Relaxed crystal structures

Ta6WN7 (P-6), relaxed in r2SCAN:
{"group": "P-6", "cell": {"a": 7.749, "c": 2.873}, "sites": [["W", "1a", 0, 0, 0], ["Ta", "3j", 0.142, 0.4272, 0], ["Ta", "3j", 0.8576, 0.5727, 0], ["N", "1d", "1/3", "2/3", 0.5], ["N", "3k", 0.1884, 0.2353, 0.5], ["N", "3k", 0.4761, 0.0956, 0.5]]}

Ta6MoN7 (P-6), relaxed in r2SCAN:
{"group": "P-6", "cell": {"a": 7.752, "c": 2.87}, "sites": [["Mo", "1a", 0, 0, 0], ["Ta", "3j", 0.1426, 0.4267, 0], ["Ta", "3j", 0.8585, 0.5729, 0], ["N", "1d", "1/3", "2/3", 0.5], ["N", "3k", 0.1918, 0.2395, 0.5], ["N", "3k", 0.4753, 0.0957, 0.5]]}

Ti4TaN5 (C2/m), no spin, relaxed in r2SCAN:
{"group": "C2/m", "cell": {"a": 10.016, "b": 3.02, "c": 7.406, "beta": 119.58}, "sites": [["Ta", "2a", 0, 0, 0], ["Ti", "4i", 0.1965, 0, 0.7966], ["Ti", "4i", 0.3983, 0, 0.5932], ["N", "2c", 0, 0, 0.5], ["N", "4i", 0.2007, 0, 0.3011], ["N", "4i", 0.3988, 0, 0.1027]]}

Hf4TaN5 (I4/m), relaxed in r2SCAN:
{"group": "I4/m", "cell": {"a": 7.119, "c": 4.495}, "sites": [["Ta", "2a", 0, 0, 0], ["Hf", "8h", 0.1998, 0.3927, 0], ["N", "2b", 0, 0, 0.5], ["N", "8h", 0.3057, 0.1003, 0]]}

Ti2TaN3 (P63/mmc), no spin, relaxed in r2SCAN:
{"group": "P6_3/mmc", "cell": {"a": 2.983, "c": 15.345}, "sites": [["Ta", "2b", 0, 0, 0.25], ["Ti", "4f", "1/3", "2/3", 0.0768], ["N", "2a", 0, 0, 0], ["N", "4f", "1/3", "2/3", 0.6619]]}

Ta6MoN7 (P-62m), relaxed in r2SCAN:
{"group": "P-62m", "cell": {"a": 5.195, "c": 20.274}, "sites": [["Mo", "1a", 0, 0, 0], ["Ta", "2e", 0, 0, 0.1428], ["Mo", "2e", 0, 0, 0.2849], ["Ta", "2e", 0, 0, 0.429], ["Ta", "4h", "1/3", "2/3", 0.0712], ["Ta", "4h", "1/3", "2/3", 0.2144], ["Ta", "4h", "1/3", "2/3", 0.3565], ["Ta", "2d", "1/3", "2/3", 0.5], ["N", "3f", 0.3888, 0, 0], ["N", "6i", 0.3917, 0, 0.1428], ["N", "6i", 0.3886, 0, 0.2853], ["N", "6i", 0.3924, 0, 0.4281]]}

Ta6MoN7 (P31), relaxed in r2SCAN:
{"group": "P3_1", "cell": {"a": 7.751, "c": 8.611}, "sites": [["Mo", "3a", 0.19, 0.2371, 0], ["Ta", "3a", 0.3337, 0.6654, 0.0003], ["Ta", "3a", 0.4748, 0.0951, 0.0004], ["Ta", "3a", 0.6178, 0.5243, 0.0002], ["Ta", "3a", 0.7636, 0.954, 0.0013], ["Ta", "3a", 0.9045, 0.3793, 0.0004], ["Ta", "3a", 0.0491, 0.8108, -0.0007], ["N", "3a", 0.5225, 0.9049, 0.1662], ["N", "3a", 0.6661, 0.3333, 0.1671], ["N", "3a", 0.8114, 0.7615, 0.1666], ["N", "3a", 0.9525, 0.191, 0.1669], ["N", "3a", 0.0947, 0.6193, 0.1674], ["N", "3a", 0.2371, 0.0459, 0.1672], ["N", "3a", 0.3828, 0.4782, 0.1677]]}

Ti2TaN3 (P63/mmc), relaxed in r2SCAN:
{"group": "P6_3/mmc", "cell": {"a": 2.977, "c": 30.892}, "sites": [["Ti", "4f", "1/3", "2/3", 0.0404], ["Ti", "4e", 0, 0, 0.1177], ["Ta", "4f", "1/3", "2/3", 0.7035], ["N", "2a", 0, 0, 0], ["N", "4f", "1/3", "2/3", 0.58], ["N", "4f", "1/3", "2/3", 0.16], ["N", "2c", "1/3", "2/3", 0.25]]}
